Relaxed structures: amorphous Ge22Se55Te23

A learned potential made each cell by melting and quenching, and DFT then relaxed it at 0 K.

A cell of the glass, with its volume free (Ge22Se55Te23), relaxed in r2SCAN+rVV10:
100
Lattice="14.767 0 0 0 14.767 0 0 0 14.767" pbc="T T T"
Se 7.872 0.791 0.003
Ge 9.422 13.731 0.132
Se 11.816 2.451 0.263
Se 12.915 6.047 0.579
Ge 0.534 5.659 0.729
Te 4.785 3.436 0.894
Se 13.549 13.181 0.852
Te 4.124 11.099 1.529
Se 7.782 7.001 1.939
Ge 5.903 8.464 1.959
Se 14.454 9.566 2.083
Te 0.921 1.542 2.186
Ge 8.256 0.702 2.351
Se 10.24 14.151 2.353
Se 10.493 9.706 2.629
Ge 14.585 11.929 2.595
Se 8.271 3.012 2.832
Te 4.51 0.711 2.92
Se 1.186 5.395 2.985
Se 4.044 7.291 2.984
Se 6.239 10.557 3.051
Se 1.944 12.696 3.347
Se 14.57 3.527 3.408
Se 11.087 5.468 3.384
Te 5.358 5.163 3.501
Se 6.645 14.179 3.501
Ge 12.607 9.824 3.648
Se 13.116 12.014 4.469
Te 0.871 14.689 4.508
Se 12.222 1.96 4.783
Te 9.471 10.279 4.964
Ge 10.78 3.844 5.103
Ge 11.113 6.894 5.303
Te 8.328 3.061 5.355
Te 3.528 4.212 5.459
Se 12.987 8.312 5.45
Te 4.887 1.856 5.591
Se 8.976 7.855 5.64
Te 9.609 13.918 5.923
Se 5.639 8.608 6.059
Se 1.947 9.923 6.095
Se 5.08 12.417 6.268
Te 1.557 7.466 6.639
Se 11.289 5.225 7.006
Ge 12.797 2.095 7.111
Te 1.615 2.368 7.412
Ge 5.969 10.533 7.391
Se 14.311 3.863 7.574
Se 6.639 5.134 7.62
Se 7.799 14.58 7.603
Se 13.544 14.67 7.647
Ge 5.382 7.144 7.923
Ge 11.171 14.508 7.924
Se 8.291 10.632 7.976
Ge 1.026 11.039 7.973
Se 1.841 13.297 8.086
Se 13.421 11.236 8.212
Se 10.787 2.076 8.393
Ge 4.125 12.779 8.439
Se 3.091 6.963 8.57
Ge 8.358 12.782 9.074
Se 4.575 10.604 9.323
Se 10.667 12.988 9.666
Ge 7.357 5.628 9.826
Se 6.357 7.782 10.015
Te 5.197 14.623 10.001
Te 2.059 1.735 10.072
Se 1.473 10.056 10.099
Se 9.652 5.507 10.476
Ge 14.021 10.839 10.475
Se 3.17 3.874 10.805
Te 0.959 5.237 11.025
Se 6.509 3.963 11.297
Te 6.964 12.945 11.254
Se 12.495 9.314 11.409
Se 9.337 1.735 11.728
Se 13.271 1.883 11.742
Se 14.009 12.864 11.762
Ge 8.742 3.985 12.077
Te 1.785 7.502 12.164
Te 9.796 10.83 12.757
Ge 11.301 1.332 12.992
Se 12.706 5.586 13.047
Se 7.628 7.81 12.954
Se 11.142 13.751 13.263
Se 4.453 1.696 13.427
Ge 13.452 3.373 13.571
Te 2.378 14.091 13.593
Te 10.025 8.343 13.804
Te 13.379 9.323 13.888
Ge 14.336 11.773 13.864
Se 1.942 11.493 13.98
Se 4.983 5.587 14.3
Se 0.904 3.529 14.427
Se 9.023 4.491 14.386
Ge 7.274 6.091 14.533
Se 5.236 9.398 14.625
Se 8.205 11.73 14.59
Te 4.948 14.231 14.625
Se 2.089 7.246 14.738

A cell of the glass, with its volume free (Ge22Se55Te23), relaxed in r2SCAN+rVV10:
100
Lattice="14.7519 0 0 0 14.7519 0 0 0 14.7519" pbc="T T T"
Te 14.679 1.913 0.123
Se 13.792 10.037 0.093
Se 6.661 12.373 0.235
Te 3.966 4.26 0.542
Te 9.322 9.82 0.468
Te 14.594 13.99 0.597
Se 10.828 1.576 0.891
Se 5.829 5.943 0.929
Se 9.496 5.337 1.236
Te 2.134 7.157 1.409
Se 2.54 11.734 1.683
Se 7.164 2.308 1.925
Ge 12.854 2.312 1.899
Se 7.628 8.38 1.989
Te 3.542 14.306 2.025
Te 11.608 12.446 2.107
Ge 7.429 4.67 2.182
Te 5.465 9.788 2.188
Se 13.024 4.639 2.325
Se 0.564 8.698 2.601
Ge 9.339 1.693 2.747
Te 2.4 4.695 2.812
Se 10.214 10.434 2.847
Ge 10.815 4.95 3.163
Ge 14.583 14.037 3.205
Se 3.732 2.091 3.252
Se 13.616 11.882 3.611
Se 13.272 1.12 3.946
Se 4.345 8.255 3.891
Se 9.211 14.362 3.867
Se 6.163 12.38 3.981
Se 10.609 6.969 4.405
Se 10.227 3.059 4.479
Se 7.124 5.254 4.452
Se 1.778 13.687 4.603
Te 1.346 9.168 5.073
Ge 2.706 1.091 5.182
Te 6.951 14.647 5.162
Te 5.857 3.026 5.27
Se 4.662 11.709 5.644
Se 13.954 5.957 5.735
Ge 5.14 9.394 5.829
Se 1.012 2.551 5.961
Te 13.639 8.509 6.013
Se 7.364 8.596 6.006
Se 9.388 11.675 6.123
Te 4.387 4.994 6.529
Se 4.403 0.787 6.739
Te 10.066 6.124 6.722
Se 12.29 14.291 7.005
Ge 2.461 3.606 7.533
Te 8.993 1.217 7.636
Ge 12.505 5.566 7.568
Se 3.692 8.714 7.605
Ge 8.251 10.139 7.57
Ge 10.994 12.411 7.688
Se 1.469 12.702 7.845
Se 12.701 3.212 7.865
Se 12.812 10.952 8.149
Ge 13.897 13.073 8.337
Se 1.273 5.449 8.461
Ge 10.633 2.801 8.943
Se 9.837 8.995 8.919
Se 6.542 11.079 8.93
Ge 5.288 9.083 9.367
Se 2.802 2.289 9.48
Se 6.439 7.02 9.473
Se 9.449 4.788 9.573
Te 13.04 7.18 9.613
Se 7.456 1.138 9.662
Te 1.435 10.987 9.7
Se 9.825 12.867 9.718
Ge 1.724 4.185 10.423
Se 13.675 13.97 10.502
Ge 10.023 10.674 10.596
Se 11.239 1.602 10.896
Se 3.88 9.37 11.28
Se 14.418 3.502 11.4
Ge 9.009 1.166 11.505
Ge 13.35 5.606 11.647
Se 12.029 10.001 11.611
Se 5.685 13.352 11.571
Ge 6.357 6.449 11.786
Te 0.798 12.685 11.809
Te 5.259 4.069 12.009
Ge 9.581 4.738 11.956
Se 2.973 5.277 12.102
Se 8.229 10.357 12.165
Se 8.524 6.687 12.726
Ge 7.58 12.552 12.781
Se 8.252 2.978 12.886
Se 11.61 4.909 13.134
Se 0.135 8.986 13.07
Se 9.344 14.113 13.067
Te 5.165 8.244 13.209
Se 0.03 6.632 13.303
Ge 4.744 13.074 13.736
Te 11.741 11.361 13.845
Te 2.924 11.203 13.985
Se 3.809 0.39 14.373

A cell of the glass, with its volume free (Ge22Se55Te23), relaxed in r2SCAN+rVV10:
100
Lattice="14.7836 0 0 0 14.7836 0 0 0 14.7836" pbc="T T T"
Ge 9.647 5.818 0.065
Ge 4.986 10.922 0.661
Se 14.216 3.789 0.752
Se 2.624 11.218 0.967
Se 5.588 8.665 1.103
Se 11.472 6.772 1.25
Te 11.818 0.539 1.252
Se 7.704 5.465 1.383
Te 14.041 11.063 1.467
Te 3.347 5.189 1.642
Se 14.773 7.69 1.726
Te 9.04 1.047 1.905
Ge 0.668 5.442 1.901
Ge 4.627 14.269 2.097
Se 1.72 1.511 2.187
Se 5.927 12.312 2.433
Se 5.862 1.466 2.702
Te 11.896 10.087 2.892
Se 2.531 14.431 3.308
Se 5.531 8.322 3.452
Te 8.331 9.234 3.546
Ge 2.434 3.374 3.572
Ge 8.584 5.27 3.563
Te 2.927 7.733 3.626
Te 11.318 13.789 3.56
Se 10.386 3.736 3.705
Se 0.635 4.84 4.218
Se 13.474 12.799 4.478
Se 9.581 7.221 4.586
Te 13.09 8.317 4.629
Se 6.555 4.813 4.74
Se 13.964 1.85 4.876
Ge 5.406 1.52 5.055
Se 8.696 12.608 5.114
Se 3.443 2.809 5.606
Te 11.484 4.983 5.703
Ge 7.949 10.471 5.862
Ge 14.302 14.524 5.906
Se 5.351 14.189 6.146
Te 7.302 2.845 6.188
Te 3.298 6.914 6.256
Se 1.8 13.925 6.395
Te 5.862 7.665 6.668
Te 13.208 9.795 6.917
Ge 13.326 2.311 7.132
Te 1.214 9.998 7.098
Te 5.638 10.437 7.052
Se 9.072 13.759 7.142
Se 9.465 9.308 7.332
Se 11.125 3.15 7.412
Se 13.318 0.116 8.032
Se 10.914 12.698 8.07
Se 0.203 3.57 8.202
Te 4.653 0.313 8.405
Te 1.32 12.394 8.366
Te 12.109 7.24 8.724
Se 5.324 4.678 8.922
Te 14.707 6.564 9.134
Ge 9.665 10.936 9.09
Se 7.022 0.985 9.187
Se 7.852 7.288 9.791
Se 7.658 11.716 10.038
Se 4.175 8.181 10.195
Ge 6.403 3.038 10.251
Se 11.334 5.395 10.473
Ge 5.74 6.436 10.495
Te 13.908 2.609 10.612
Se 0.58 8.583 10.743
Se 1.281 1.207 10.832
Se 11.059 9.904 10.752
Se 10.022 14.72 11.03
Ge 9.133 5.861 11.181
Se 13.431 12.998 11.159
Se 8.487 3.535 11.29
Se 2.055 4.987 11.277
Ge 2.412 7.33 11.559
Se 4.765 2.144 11.714
Ge 8.817 12.808 11.826
Se 2.559 12.638 11.88
Ge 0.608 14.032 11.991
Ge 11.935 14.404 12.383
Ge 3.918 4.209 12.566
Se 10.292 11.109 12.698
Se 5.671 5.793 12.801
Se 13.616 6.513 12.793
Se 12.963 1.612 13.029
Se 8.862 7.224 13.117
Se 5.586 11.035 13.226
Te 7.011 13.579 13.521
Se 10.771 3.922 13.917
Se 2.525 7.889 13.86
Se 13.883 10.143 13.886
Ge 0.131 8 14.121
Te 8.087 1.407 14.182
Ge 2.506 13.013 14.232
Se 11.344 13.294 14.434
Se 0.463 14.211 14.374
Se 3.311 3.248 14.639
Ge 12.625 5.292 14.565
Se 4.185 14.68 14.606

A cell of the glass, with its volume free (Ge22Se55Te23), relaxed in r2SCAN+rVV10:
100
Lattice="14.6596 0 0 0 14.6596 0 0 0 14.6596" pbc="T T T"
Se 11.959 1.076 0.036
Ge 14.093 0.211 0.202
Te 4.204 3.405 0.161
Ge 8.054 6.567 0.182
Te 5.574 12.463 0.175
Se 7.373 8.869 0.341
Se 10.363 5.925 0.418
Se 1.17 1.806 0.513
Te 11.146 9.998 0.59
Te 6.706 0.222 0.956
Te 2.809 12.251 1.125
Te 0.476 8.56 1.305
Se 9.266 2.265 1.613
Se 13.243 4.426 1.721
Se 14.211 13.087 1.799
Ge 9.402 4.561 2.125
Se 7.192 5.452 2.104
Se 4.107 7.7 2.053
Ge 0.459 3.044 2.39
Ge 11.469 1.536 2.505
Se 1.968 4.883 2.514
Te 8.624 12.938 2.77
Se 3.091 13.969 3.053
Se 1.098 10.095 3.235
Te 4.105 3.802 3.371
Se 10.848 13.957 3.402
Se 12.826 7.75 3.5
Ge 0.756 14.128 3.574
Ge 12.683 5.4 3.812
Ge 3.065 8.877 3.754
Se 7.983 9.768 3.955
Se 9.078 7.667 4.155
Se 0.162 1.659 4.31
Se 10.396 4.851 4.342
Se 4.356 10.768 4.436
Te 6.076 0.753 4.95
Te 8.171 2.5 4.855
Ge 11.168 8.388 5.098
Ge 6.071 9.441 5.299
Se 14.585 12.674 5.268
Te 7.475 13.087 5.333
Se 5.958 6.923 5.444
Se 11.221 10.723 5.445
Se 14.142 4.674 5.546
Se 2.05 7.623 5.541
Se 3.433 3.943 5.938
Ge 3.75 6.242 6.379
Se 3.138 14.54 6.536
Se 7.576 4.192 6.808
Se 12.5 3.667 7.089
Ge 1.391 13.072 7.101
Se 11.405 13.86 7.082
Se 11.702 7.625 7.304
Se 6.164 9.879 7.624
Ge 11.403 9.949 7.704
Ge 6.284 7.531 7.831
Te 2.43 10.783 7.841
Te 5.718 3.071 8.125
Se 4.266 6.666 8.693
Se 13.396 10.725 8.699
Se 8.3 6.749 8.757
Ge 12.879 13.035 8.788
Se 0.247 14.22 8.838
Se 8.069 14.345 8.815
Se 9.488 10.679 8.902
Ge 10.375 0.141 9
Te 4.599 14.048 8.997
Se 3.008 1.435 9.109
Te 10.316 2.788 9.074
Se 1.132 4.841 9.053
Ge 13.495 4.116 9.195
Ge 8.646 8.759 10.012
Te 1.206 7.957 10.286
Te 3.005 11.816 10.293
Se 6.716 3.117 10.46
Se 12.311 5.752 10.496
Se 13.885 2.241 10.612
Se 11.625 13.726 10.703
Ge 7.359 0.86 10.776
Se 6.619 9.507 11.045
Ge 1.17 3.501 11.096
Se 3.133 2.26 11.429
Se 5.54 14.181 11.469
Ge 14.227 6.564 11.71
Te 10.322 3.031 11.846
Se 9.903 8.282 11.988
Te 1.184 10.089 12.063
Se 9.132 0.825 12.399
Se 8.394 11.96 12.844
Se 0.104 13.806 12.838
Se 7.189 5.571 12.85
Ge 8.14 9.596 12.894
Se 0.765 4.906 12.97
Se 12.986 9.956 13.341
Te 2.615 13.747 13.39
Te 4.785 5.84 13.468
Se 13.275 7.609 13.637
Se 6.216 2.143 13.902
Te 2.747 8.929 14.429
Te 10.394 12.459 14.458

A cell of the glass, with its volume free (Ge22Se55Te23), relaxed in r2SCAN+rVV10:
100
Lattice="14.8818 0 0 0 14.8818 0 0 0 14.8818" pbc="T T T"
Se 12.032 10.823 0.107
Se 3.32 7.207 0.225
Te 10.168 5.512 0.374
Se 7.055 6.993 0.566
Ge 8.805 8.607 0.662
Se 13.657 14.385 0.711
Te 12.697 4.414 0.82
Te 1.737 5.265 0.871
Se 1.298 10.294 0.87
Se 2.772 1.62 1.386
Se 7.896 10.638 1.5
Te 5.042 0.543 1.637
Se 10.791 7.773 1.593
Te 11.017 12.264 2.092
Se 8.23 3.524 2.615
Se 13.418 12.974 2.609
Te 11.501 1.923 2.746
Se 4.846 5.061 2.834
Ge 6.674 6.589 2.878
Te 1.938 8.743 2.874
Se 0.488 3.754 3.023
Se 8.273 0.015 3.299
Te 14.187 6.635 3.484
Te 14.098 1.703 3.834
Se 8.542 5.485 3.86
Se 6.083 8.572 4.041
Te 2.855 12.725 4.097
Te 12.942 9.112 4.185
Te 10.6 14.505 4.241
Ge 7.829 2.072 4.483
Se 12.224 5.334 4.571
Se 3.559 5.744 4.712
Te 0.636 10.353 4.69
Se 5.607 2.509 5.218
Te 5.457 13.189 5.296
Ge 4.998 7.313 5.754
Te 9.754 2.603 6.165
Se 13.844 2.168 6.348
Se 10.084 7.231 6.336
Ge 13.435 4.552 6.434
Ge 4.866 0.618 6.454
Se 2.515 0.965 6.543
Ge 2.213 13.488 6.47
Se 0.546 5.82 6.621
Se 7.767 10.3 6.732
Se 8.023 13.956 6.782
Te 11.911 8.919 6.913
Se 3.394 8.6 6.976
Se 14.824 13.077 7.004
Se 6.61 6.292 7.151
Ge 8.178 8.072 7.485
Se 3.727 12.224 7.82
Se 8.21 2.83 8.138
Se 11.949 4.936 8.257
Ge 7.582 0.543 8.548
Te 8.997 11.741 8.519
Se 3.637 4.69 8.637
Ge 1.264 5.022 8.744
Se 5.243 0.657 8.827
Se 4.448 8.678 9.048
Ge 0.373 12.713 9.317
Se 0.308 2.936 9.401
Se 13.955 10.769 9.702
Se 8.434 7.945 9.844
Te 10.425 9.515 9.761
Ge 12.947 3.561 9.88
Se 2.639 12.516 9.917
Se 11.635 1.584 9.978
Ge 3.604 6.641 10.004
Se 1.245 6.747 10.362
Se 8.739 14.73 10.519
Se 0.284 14.718 10.57
Se 6.751 11.24 10.724
Se 6.771 3.179 11.039
Ge 13.02 0.308 11.42
Ge 7.165 13.406 11.704
Se 12.546 4.959 11.76
Ge 14.827 10.237 11.842
Se 5.084 6.57 11.865
Se 2.149 9.328 12.022
Te 8.691 4.461 12.065
Se 11.706 13.419 12.218
Se 2.895 3.242 12.337
Ge 5.055 4.234 12.358
Te 4.969 14.616 12.387
Te 13.041 8.556 12.571
Te 5.304 10.565 12.824
Se 13.854 1.634 13.221
Se 8.998 9.111 13.246
Se 0.413 12.103 13.208
Ge 12.166 3.295 13.4
Se 8.502 13.04 13.632
Se 9.795 2.746 13.666
Se 14.581 7.042 14.019
Ge 7.599 10.9 14.006
Ge 13.12 12.659 14.004
Ge 1.562 8.514 14.192
Ge 3.261 3.359 14.718
Se 5.577 3.9 14.664
Te 4.697 13.327 14.793

A cell of the glass, with its volume free (Ge22Se55Te23), relaxed in r2SCAN+rVV10:
100
Lattice="14.8413 0 0 0 14.8413 0 0 0 14.8413" pbc="T T T"
Te 3.186 1.419 0.037
Se 3.628 10.505 0.208
Te 6.853 5.617 0.617
Ge 13.405 11.826 0.614
Se 0.516 13.178 0.75
Te 4.082 5.847 0.938
Se 14.161 9.581 0.888
Se 6.756 1.81 1.061
Te 12.325 6.689 1.17
Se 11.228 4.457 1.744
Se 7.46 12.089 1.933
Se 11.468 11.74 2.022
Te 3.344 3.534 2.193
Se 9.067 8.599 2.354
Ge 4.18 10.915 2.466
Se 13.027 0.475 2.834
Se 5.444 12.917 2.821
Te 8.253 2.426 3.009
Te 1.41 5.861 2.965
Te 7.62 5.196 3.174
Te 14.206 4.029 3.26
Se 5.457 9.116 3.432
Ge 7.569 10.183 3.38
Se 2.075 11.259 3.442
Se 0.4 0.349 3.606
Te 11.322 8.626 3.563
Ge 11.925 13.379 3.688
Se 14.702 7.934 3.78
Se 9.718 14.11 4.245
Se 10.806 3.111 5.054
Se 11.222 6.571 5.141
Te 0.45 2.384 5.164
Se 12.924 11.94 5.271
Se 8.425 10.873 5.475
Te 3.251 12.371 5.547
Te 4.142 0.883 5.628
Ge 10.467 0.856 5.819
Se 2.857 8.027 5.95
Ge 0.485 7.719 6.003
Te 5.353 3.262 6.292
Te 8.507 8.485 6.356
Se 12.567 0.524 6.838
Se 5.441 14.053 7.002
Se 14.35 5.773 7.106
Ge 12.496 7.267 7.072
Se 13.816 9.27 7.091
Ge 9.734 3.357 7.163
Ge 12.215 13.071 7.23
Se 8.705 1.247 7.362
Se 8.286 5.209 7.387
Se 1.814 11.492 7.496
Se 5.339 10.523 7.706
Ge 3.173 9.541 7.764
Se 9.973 12.637 7.879
Se 2.403 4.78 8.192
Ge 6.771 8.752 8.275
Se 5.474 6.753 8.484
Ge 4.149 3.221 8.613
Se 11.279 3.8 8.925
Te 2.698 1.142 9.147
Se 11.153 7.63 9.051
Se 13.654 12.641 9.078
Ge 9.814 5.64 9.178
Te 4.6 14.172 9.743
Se 2.634 8.324 9.751
Se 8.07 9.235 10.202
Te 0.489 9.602 10.151
Se 12.3 11.108 10.208
Ge 10.553 12.777 10.193
Te 1.416 5.179 10.472
Ge 6.296 5.764 10.489
Se 14.452 3.356 10.608
Se 5.449 3.569 10.595
Se 11.461 0.019 10.895
Se 8.604 5.72 11.2
Te 12.652 6.306 11.548
Se 4.767 10.782 11.615
Se 8.665 12.66 11.611
Se 0.794 14.565 11.785
Ge 6.407 9.093 11.904
Se 8.029 1.676 12.142
Se 5.368 6.956 12.308
Ge 0.512 2.041 12.398
Se 1.033 10.641 12.434
Ge 9.574 14.742 12.364
Se 12.295 8.571 12.624
Te 3.747 14.048 12.783
Se 2.551 3.068 13.056
Se 12.537 12.66 13.42
Ge 14.521 9.017 13.459
Se 0.976 7.017 13.656
Ge 14.289 14.24 13.737
Ge 5.526 11.269 13.826
Te 13.892 5.355 13.926
Se 6.059 13.563 13.861
Se 7.382 9.768 13.958
Se 13.691 1.673 14.075
Ge 8.624 1.974 14.447
Te 9.921 4.264 14.36
Se 10.085 0.1 14.687
